Relaxed surfaces of GeFe3Ni12 (Im-3m)

Miller indices refer to the conventional cell with roughly a = 7.0 Å. A slab's termination, or an adsorbate's site, needn't be the most stable one. Unless it was free, the lattice is the bulk crystal's, which may come from another functional.

A (111) slab (18 Fe, 6 Ge and 72 Ni atoms, net moment 103 μB), relaxed in r2SCAN:
96
Lattice="9.9602 0 0 4.9801 8.6258 0 0 0 24.3276" pbc="T T F"
Ge 0 0 6.97
Ni 3.748 2.164 7.142
Ni 6.212 2.164 7.142
Ni 8.715 2.165 7.127
Ni 11.205 2.165 7.127
Ni 4.98 4.298 7.142
Fe 7.483 4.321 7.101
Ni 9.96 4.309 7.128
Fe 12.437 4.321 7.101
Ni 6.233 6.465 7.127
Ni 8.712 6.471 7.128
Ni 11.209 6.471 7.128
Ni 13.688 6.465 7.127
Ni 7.478 8.621 7.127
Fe 9.96 8.611 7.101
Ni 12.443 8.621 7.127
Ni 1.242 0.717 9.141
Ni 3.723 0.701 9.115
Ni 6.237 0.701 9.115
Ni 8.719 0.717 9.141
Ni 2.468 2.874 9.115
Ge 4.98 2.875 9.131
Ni 7.492 2.874 9.115
Fe 9.96 2.87 9.088
Ni 8.703 5.025 9.109
Ni 11.217 5.025 9.109
Ni 3.725 5.051 9.115
Ni 6.235 5.051 9.115
Ni 4.98 7.192 9.141
Fe 7.465 7.191 9.088
Ni 9.96 7.202 9.109
Fe 12.455 7.191 9.088
Ni 9.96 1.446 11.141
Ni 8.711 3.583 11.15
Ni 11.21 3.583 11.15
Ni 7.459 5.752 11.15
Ge 9.96 5.751 11.142
Ni 12.462 5.752 11.15
Ni 6.233 7.903 11.141
Ni 8.708 7.916 11.15
Ni 11.213 7.916 11.15
Ni 13.688 7.903 11.141
Fe 2.488 1.437 11.152
Ni 4.98 1.43 11.152
Fe 7.472 1.437 11.152
Ni 3.728 3.598 11.152
Ni 6.232 3.598 11.152
Fe 4.98 5.753 11.152
Ge 0 0 13.186
Ni 3.728 2.152 13.176
Ni 6.232 2.152 13.176
Ni 8.711 2.167 13.178
Ni 11.21 2.167 13.178
Ni 4.98 4.321 13.176
Fe 7.472 4.314 13.176
Ni 9.96 4.304 13.186
Fe 12.449 4.314 13.176
Ni 6.232 6.46 13.178
Ni 8.708 6.474 13.186
Ni 11.213 6.474 13.186
Ni 13.688 6.46 13.178
Ni 7.482 8.624 13.178
Fe 9.96 8.624 13.176
Ni 12.439 8.624 13.178
Ni 1.257 0.726 15.219
Ni 3.725 0.7 15.213
Ni 6.235 0.7 15.213
Ni 8.703 0.726 15.219
Ni 2.468 2.876 15.213
Ge 4.98 2.875 15.197
Ni 7.492 2.876 15.213
Fe 9.96 2.881 15.24
Ni 8.719 5.034 15.187
Ni 11.202 5.034 15.187
Ni 3.723 5.05 15.213
Ni 6.237 5.05 15.213
Ni 4.98 7.174 15.219
Fe 7.475 7.185 15.24
Ni 9.96 7.184 15.187
Fe 12.445 7.185 15.24
Fe 2.477 1.43 17.226
Fe 7.483 1.43 17.226
Ni 9.96 1.441 17.199
Ni 4.98 1.453 17.186
Ni 3.748 3.587 17.186
Ni 6.212 3.587 17.186
Ni 8.715 3.585 17.201
Ni 11.205 3.585 17.201
Fe 4.98 5.766 17.226
Ni 7.463 5.755 17.201
Ni 12.458 5.755 17.201
Ni 6.228 7.905 17.199
Ni 8.708 7.911 17.201
Ni 11.213 7.911 17.201
Ni 13.692 7.905 17.199
Ge 9.96 5.751 17.357

A (110) slab (9 Fe, 3 Ge and 36 Ni atoms, net moment 52.7 μB), relaxed in r2SCAN with the first 16 atoms held:
48
Lattice="6.0994 0 0 -2.0331 5.7505 0 0 0 27.8286" pbc="T T F"
Ni 2.033 0.707 12.05
Ni -0.011 2.153 12.05
Ni 4.077 3.598 12.05
Ni 2.033 5.043 12.05
Ni 0 0 13.275
Fe 4.066 1.438 13.288
Ni 2.033 2.875 13.302
Fe 0 4.313 13.288
Ni 2.044 0.723 14.527
Ni 0 2.168 14.527
Ni 4.066 3.582 14.527
Ni 2.022 5.028 14.527
Ge 0 0 15.778
Ni 4.055 1.445 15.778
Fe 2.033 2.875 15.778
Ni 0.011 4.305 15.778
Ni 2.044 0.724 7.167
Ni 0.001 2.169 7.167
Ni 4.065 3.582 7.167
Ni 2.022 5.026 7.167
Ni 0 0 8.3
Fe 4.08 1.428 8.252
Ni 2.033 2.875 8.297
Fe -0.013 4.322 8.252
Ni 2.033 0.702 9.558
Ni -0.016 2.151 9.558
Ni 4.082 3.6 9.558
Ni 2.033 5.049 9.558
Fe 0 0 10.797
Ni 4.072 1.433 10.803
Ge 2.033 2.875 10.782
Ni -0.006 4.317 10.803
Ni 2.045 0.724 17.035
Ni 0.001 2.169 17.035
Ni 4.065 3.582 17.035
Ni 2.022 5.026 17.035
Ni 2.033 2.875 18.248
Ni 0 0 18.282
Fe 4.062 1.441 18.278
Fe 0.005 4.31 18.278
Ni 2.019 0.698 19.549
Ni -0.015 2.136 19.549
Ni 4.082 3.614 19.549
Ni 2.047 5.053 19.549
Fe 0 0 20.642
Ni 4.022 1.469 20.665
Ge 2.033 2.875 20.706
Ni 0.044 4.282 20.665

A (211) slab (12 Fe, 4 Ge and 48 Ni atoms, net moment 69.6 μB), relaxed in r2SCAN with the first 24 atoms held:
64
Lattice="6.0994 0 0 0 9.9602 0 0 0 24.9339" pbc="T T F"
Ni 4.066 1.252 10.684
Ni 4.055 3.728 10.668
Ni 4.055 6.232 10.668
Ni 4.066 8.708 10.684
Fe 0 0 11.391
Ni 0 2.477 11.391
Ge 0 4.98 11.391
Ni 0 7.484 11.391
Ni 2.033 1.252 12.098
Ni 2.044 3.728 12.113
Ni 2.044 6.232 12.113
Ni 2.033 8.708 12.098
Ni 4.077 0 12.821
Fe 4.066 2.49 12.828
Ni 4.055 4.98 12.836
Fe 4.066 7.47 12.828
Ni 6.088 1.252 13.543
Ni 6.088 8.708 13.543
Ni 0 3.728 13.559
Ni 0 6.232 13.559
Ge 2.033 0 14.266
Ni 2.033 2.504 14.266
Fe 2.033 4.98 14.266
Ni 2.033 7.457 14.266
Ni 0.043 0 7.22
Fe 0.005 2.526 7.209
Ni 0.116 4.98 7.21
Fe 0.005 7.434 7.209
Ni 2.014 1.269 7.849
Ni 2.014 8.691 7.849
Ni 2.048 3.721 7.87
Ni 2.048 6.24 7.87
Ge 4.032 0 8.336
Fe 4.095 4.98 8.389
Ni 4.062 2.488 8.499
Ni 4.062 7.472 8.499
Ni 6.081 3.725 9.246
Ni 6.081 6.235 9.246
Ni 6.085 1.248 9.262
Ni 6.085 8.713 9.262
Ni 2.034 0 9.98
Fe 2.031 2.484 9.958
Ni 2.067 4.98 9.956
Fe 2.031 7.476 9.958
Ni 4.071 1.254 14.98
Ni 4.055 3.743 14.967
Ni 4.055 6.217 14.967
Ni 4.071 8.706 14.98
Ni 0 0 15.684
Fe 0.003 2.497 15.696
Ni 0.013 4.98 15.661
Fe 0.003 7.463 15.696
Ni 2.052 1.226 16.423
Ni 2.018 3.722 16.437
Ni 2.018 6.238 16.437
Ni 2.052 8.734 16.423
Fe 4.089 0 17.12
Ni 4.041 2.471 17.093
Ni 4.041 7.489 17.093
Ge 3.928 4.98 17.235
Ni 6.061 1.244 17.713
Ni 5.978 3.777 17.702
Ni 5.978 6.184 17.702
Ni 6.061 8.716 17.713

A (100) slab (9 Fe, 3 Ge and 36 Ni atoms, net moment 51.7 μB), relaxed in r2SCAN with the first 16 atoms held:
48
Lattice="7.0429 0 0 0 7.0429 0 0 0 22.9532" pbc="T T F"
Fe 0 0 10.591
Fe 3.521 0 10.591
Ni 1.751 1.751 10.591
Ni 5.292 1.751 10.591
Fe 0 3.521 10.591
Ge 3.521 3.521 10.591
Ni 1.751 5.292 10.591
Ni 5.292 5.292 10.591
Ni 1.77 0 12.343
Ni 5.273 0 12.343
Ni 0 1.77 12.343
Ni 0 5.273 12.343
Ni 3.521 1.751 12.362
Ni 1.751 3.521 12.362
Ni 5.292 3.521 12.362
Ni 3.521 5.292 12.362
Ge 0 0 7.014
Fe 3.521 3.521 7.036
Fe 3.521 0 7.083
Ni 1.737 1.737 7.142
Ni 5.306 1.737 7.142
Fe 0 3.521 7.083
Ni 1.737 5.306 7.142
Ni 5.306 5.306 7.142
Ni 3.521 1.756 8.797
Ni 1.756 3.521 8.797
Ni 5.287 3.521 8.797
Ni 3.521 5.287 8.797
Ni 1.769 0 8.856
Ni 5.274 0 8.856
Ni 0 1.769 8.856
Ni 0 5.274 8.856
Ge 0 0 14.113
Fe 3.521 0 14.143
Ni 1.775 1.775 14.105
Ni 5.268 1.775 14.105
Fe 0 3.521 14.143
Ni 1.775 5.268 14.105
Ni 5.268 5.268 14.105
Fe 3.521 3.521 14.186
Ni 1.76 0 15.781
Ni 5.283 0 15.781
Ni 3.521 1.746 15.804
Ni 0 1.76 15.781
Ni 1.746 3.521 15.804
Ni 5.297 3.521 15.804
Ni 0 5.283 15.781
Ni 3.521 5.297 15.804
